Relaxed structures: R-3c Ga2O3(10-11) on P2/c ScNbO4(010)

2 cells of Ga2O3(10-11) on 2 of ScNbO4(010), with [1-210] along [001]; the film is strained by +3.3% and +1.2% in the plane and −1.4% along its normal. The learned potential PET-MAD placed the film on the substrate, for up to three pairs of terminations. DFT then relaxed up to 6 Å on each side of the interface, with the rest of the substrate held and the rest of the film rigid, and the same atoms of each slab alone.

The interface (36 Ga, 16 Nb, 118 O and 16 Sc atoms), relaxed in r2SCAN+rVV10:
186
Lattice="0.1017 5.0879 0 -9.6353 0 0 0 0 53.76" pbc="T T F"
O -6.021 2.811 6.508
O -1.204 2.811 6.508
O -8.291 4.837 6.508
O -3.474 4.837 6.508
Sc -4.798 1.281 7.161
Sc 0.02 1.281 7.161
Nb -7.158 3.823 7.569
Nb -2.34 3.823 7.569
O -6.14 0.254 8.144
O -1.322 0.254 8.144
O -8.273 2.305 8.148
O -3.456 2.305 8.148
O -6.093 2.808 9.281
O -1.276 2.808 9.281
O -8.213 4.832 9.281
O -3.395 4.832 9.281
Nb -7.199 1.275 9.788
Nb -2.382 1.275 9.788
Sc -9.557 3.816 10.476
Sc -4.74 3.816 10.476
O -5.952 0.456 10.917
O -1.135 0.456 10.917
O -8.453 2.088 10.917
O -3.635 2.088 10.917
O -5.896 3.017 12.169
O -1.079 3.017 12.169
O -8.404 4.614 12.169
O -3.586 4.614 12.169
Sc -4.792 1.272 12.564
Sc 0.025 1.272 12.564
Nb -7.15 3.816 13.32
Nb -2.333 3.816 13.32
O -6.166 0.313 13.767
O -1.348 0.313 13.767
O -8.237 2.231 13.767
O -3.419 2.231 13.767
O -6.115 2.857 14.959
O -1.297 2.857 14.959
O -8.186 4.775 14.959
O -3.368 4.775 14.959
Nb -7.201 1.272 15.406
Nb -2.383 1.272 15.406
Sc -4.741 3.816 16.162
Sc 0.076 3.816 16.162
O -5.947 0.473 16.557
O -1.13 0.473 16.557
O -8.455 2.071 16.557
O -3.637 2.071 16.557
O -5.896 3.017 17.842
O -1.079 3.017 17.842
O -8.404 4.614 17.842
O -3.586 4.614 17.842
Sc -4.792 1.272 18.237
Sc 0.025 1.272 18.237
Nb -7.15 3.816 18.993
Nb -2.333 3.816 18.993
O -6.166 0.313 19.44
O -1.348 0.313 19.44
O -8.237 2.231 19.44
O -3.419 2.231 19.44
O -6.115 2.857 20.631
O -1.297 2.857 20.631
O -8.186 4.775 20.631
O -3.368 4.775 20.631
Nb -7.201 1.272 21.078
Nb -2.383 1.272 21.078
Sc -4.741 3.816 21.834
Sc 0.076 3.816 21.834
O -5.947 0.473 22.229
O -1.13 0.473 22.229
O -8.455 2.071 22.229
O -3.637 2.071 22.229
O -8.388 4.683 23.442
O -1.104 2.935 23.483
O -5.896 3.052 23.483
O -3.589 4.583 23.505
Sc -4.792 1.277 23.84
Sc -9.578 1.27 24.003
Nb -2.412 3.657 24.634
Nb -7.07 3.982 24.606
O -6.213 0.515 25.03
O -3.423 2.059 25.109
O -1.233 0.006 25.183
O -8.357 2.58 25.18
O -8.344 0.088 26.129
O -1.288 2.576 26.205
O -6.077 3.053 26.236
O -3.398 4.59 26.265
Nb -2.374 1.052 26.749
Nb -7.196 1.528 26.771
Sc 0.056 3.896 26.866
O -5.997 0.596 27.729
Sc -4.835 3.962 27.678
O -1.249 0.073 27.915
O -8.31 2.686 27.883
O -3.424 1.707 28.116
O -5.988 3.212 29.218
O -3.613 4.193 29.338
Ga -2.8 0.671 29.689
O -8.077 0.799 29.734
Ga -7.66 2.577 29.75
O -1.318 1.761 30.117
Ga -4.676 3.161 30.529
Ga -9.584 0.437 30.655
O -8.93 3.636 30.848
O -4.12 1.391 30.952
O -1.725 4.709 31.341
O -6.609 2.346 31.52
Ga -1.047 2.931 31.58
Ga -5.82 0.715 31.935
O -4.472 4.17 32.135
O -9.352 1.493 32.255
Ga -3.03 0.504 32.575
Ga -7.956 3.082 32.626
O -2.344 2.29 32.928
O -7.081 4.868 32.934
O 0.023 3.85 33.428
O -4.858 1.319 33.49
Ga -8.954 0.507 33.795
Ga -4.076 3.08 33.768
O -7.539 2.086 34.233
O -2.659 4.61 34.186
Ga -1.302 3.087 34.598
Ga -6.226 0.54 34.668
O -0.596 1.317 34.993
O -5.362 3.861 34.993
O -3.134 2.328 35.431
O -7.901 4.872 35.431
Ga -2.396 0.561 35.801
Ga -7.162 3.105 35.801
O -5.826 1.544 36.222
O -0.957 4.088 36.222
Ga -9.286 0.561 36.657
Ga -4.417 3.105 36.657
O -8.482 2.328 37.02
O -3.614 4.872 37.02
O -1.419 1.316 37.458
O -6.186 3.86 37.458
Ga -5.484 0.541 37.82
Ga -0.616 3.085 37.82
O -4.077 2.1 38.255
O -8.844 4.644 38.255
Ga -2.738 0.541 38.677
Ga -7.505 3.085 38.677
O -6.769 1.317 39.045
O -1.9 3.861 39.045
O -9.307 2.328 39.483
O -4.439 4.872 39.483
Ga -8.569 0.561 39.853
Ga -3.7 3.105 39.853
O -2.364 1.544 40.274
O -7.13 4.088 40.274
Ga -5.823 0.561 40.71
Ga -0.955 3.105 40.71
O -5.02 2.328 41.073
O -0.152 4.872 41.073
O -7.592 1.316 41.51
O -2.724 3.86 41.51
Ga -2.022 0.541 41.872
Ga -6.789 3.085 41.872
O -0.604 2.07 42.238
O -5.37 4.614 42.238
Ga -8.883 0.562 42.764
Ga -4.014 3.106 42.764
O -3.304 1.35 43.116
O -8.071 3.894 43.116
O -5.788 2.358 43.574
O -0.92 4.902 43.574
Ga -5.08 0.561 43.737
Ga -0.211 3.105 43.737
O -8.504 1.69 44.315
O -3.635 4.234 44.315
Ga -2.288 0.65 44.906
Ga -7.055 3.194 44.906
O -1.4 2.334 44.979
O -6.167 4.878 44.979
O -3.877 1.595 45.819
O -8.643 4.139 45.819
Ga -8.444 0.907 46.067
Ga -3.576 3.451 46.067
O -6.816 1.897 46.404
O -1.948 4.44 46.404
Ga -5.422 0.669 46.503
Ga -0.553 3.213 46.503
O -9.589 1.696 47.242
O -4.72 4.24 47.242

The strained slab of R-3c Ga2O3(10-11) alone (36 Ga and 54 O atoms), relaxed in r2SCAN+rVV10:
90
Lattice="0.1017 5.0879 0 -9.6353 0 0 0 0 32" pbc="T T F"
O -8.173 1.646 7.017
O -3.305 4.19 7.017
Ga -2.756 0.602 7.755
O -1.34 1.821 7.843
Ga -7.523 3.146 7.755
O -6.107 4.365 7.843
Ga -9.34 0.863 8.167
Ga -4.471 3.407 8.167
O -4.274 1.55 8.444
O -9.041 4.094 8.444
O -6.757 2.272 9.291
O -1.889 4.815 9.291
Ga -5.93 0.572 9.352
Ga -1.062 3.116 9.352
O -9.312 1.669 9.924
O -4.443 4.214 9.925
Ga -3.153 0.542 10.519
Ga -7.92 3.086 10.519
O -2.367 2.327 10.677
O -7.134 4.87 10.677
O -4.877 1.339 11.146
O -0.009 3.883 11.147
Ga -8.978 0.539 11.487
Ga -4.109 3.083 11.487
O -7.545 2.063 12.025
O -2.677 4.607 12.025
Ga -6.205 0.547 12.366
Ga -1.337 3.091 12.366
O -0.585 1.319 12.744
O -5.352 3.863 12.744
O -3.124 2.331 13.182
O -7.891 4.875 13.182
Ga -2.385 0.563 13.552
Ga -7.152 3.107 13.552
O -5.815 1.546 13.973
O -0.947 4.09 13.973
Ga -9.275 0.564 14.409
Ga -4.407 3.108 14.409
O -8.472 2.331 14.772
O -3.603 4.875 14.772
O -1.409 1.319 15.209
O -6.175 3.863 15.209
Ga -5.473 0.544 15.572
Ga -0.605 3.088 15.572
O -4.066 2.103 16.006
O -8.833 4.647 16.006
Ga -2.727 0.544 16.428
Ga -7.494 3.088 16.428
O -6.758 1.319 16.797
O -1.889 3.863 16.797
O -9.297 2.331 17.234
O -4.428 4.875 17.234
Ga -8.558 0.563 17.604
Ga -3.689 3.107 17.604
O -2.353 1.546 18.025
O -7.12 4.09 18.025
Ga -5.813 0.564 18.461
Ga -0.944 3.108 18.461
O -5.01 2.331 18.824
O -0.141 4.875 18.824
O -7.582 1.319 19.261
O -2.713 3.863 19.261
Ga -2.011 0.544 19.624
Ga -6.778 3.088 19.624
O -0.593 2.072 19.989
O -5.36 4.617 19.989
Ga -8.872 0.565 20.515
Ga -4.004 3.108 20.515
O -3.293 1.353 20.867
O -8.06 3.897 20.867
O -5.778 2.361 21.326
O -0.909 4.905 21.326
Ga -5.069 0.564 21.489
Ga -0.2 3.108 21.489
O -8.493 1.693 22.067
O -3.625 4.237 22.067
Ga -2.278 0.653 22.657
O -1.389 2.336 22.73
Ga -7.045 3.197 22.657
O -6.156 4.88 22.73
O -3.866 1.598 23.57
O -8.633 4.142 23.57
Ga -8.434 0.91 23.819
Ga -3.565 3.454 23.819
O -6.805 1.899 24.156
O -1.937 4.443 24.156
Ga -5.411 0.672 24.255
Ga -0.543 3.216 24.255
O -9.578 1.699 24.993
O -4.71 4.243 24.993
